Relaxed crystal structures

Th2Ga4Al3 (Cmce), relaxed in r2SCAN:
{"group": "Cmce", "cell": {"a": 5.924, "b": 15.352, "c": 7.933}, "sites": [["Th", "8f", 0, 0.1144, 0.4134], ["Ga", "8e", 0.25, 0.4496, 0.25], ["Ga", "8f", 0, 0.1833, 0.0401], ["Al", "4a", 0, 0, 0], ["Al", "8e", 0.25, 0.2831, 0.25]]}

ThPtAl6 (P4/mmm), relaxed in r2SCAN:
{"group": "P4/mmm", "cell": {"a": 4.293, "c": 8.259}, "sites": [["Th", "1a", 0, 0, 0], ["Pt", "1b", 0, 0, 0.5], ["Al", "2h", 0.5, 0.5, 0.1483], ["Al", "4i", 0, 0.5, 0.3328]]}

Th3Pd2Al7 (R-3m), relaxed in r2SCAN:
{"group": "R-3m", "cell": {"a": 5.616, "c": 26.139}, "sites": [["Th", "3a", 0, 0, 0], ["Th", "6c", 0, 0, 0.1419], ["Pd", "6c", 0, 0, 0.3363], ["Al", "3b", 0, 0, 0.5], ["Al", "18h", 0.1631, 0.8369, 0.2546]]}

ThPdAl3 (I4mm), relaxed in r2SCAN:
{"group": "I4mm", "cell": {"a": 4.294, "c": 10.659}, "sites": [["Th", "2a", 0, 0, 0], ["Pd", "2a", 0, 0, 0.3583], ["Al", "2a", 0, 0, 0.5865], ["Al", "4b", 0, 0.5, 0.2416]]}

ThAuAl2 (Cmcm), relaxed in r2SCAN:
{"group": "Cmcm", "cell": {"a": 4.317, "b": 18.145, "c": 4.369}, "sites": [["Th", "4c", 0, 0.1017, 0.25], ["Au", "4c", 0, 0.3266, 0.25], ["Al", "4c", 0, 0.4644, 0.25], ["Al", "4c", 0, 0.75, 0.25]]}

ThAuAl2 (Cmcm), relaxed in r2SCAN:
{"group": "Cmcm", "cell": {"a": 4.567, "b": 10.564, "c": 6.896}, "sites": [["Th", "4c", 0, 0.4169, 0.25], ["Au", "4c", 0, 0.7117, 0.25], ["Al", "8f", 0, 0.1196, 0.0585]]}

Th2Cu5Al5 (Pmmm), relaxed in r2SCAN:
{"group": "Pmmm", "cell": {"a": 4.114, "b": 5.346, "c": 9.114}, "sites": [["Th", "1a", 0, 0, 0], ["Th", "1g", 0, 0.5, 0.5], ["Cu", "1d", 0.5, 0, 0.5], ["Cu", "2q", 0, 0, 0.3382], ["Cu", "2r", 0, 0.5, 0.1672], ["Al", "1f", 0.5, 0.5, 0], ["Al", "4v", 0.5, 0.2481, 0.259]]}
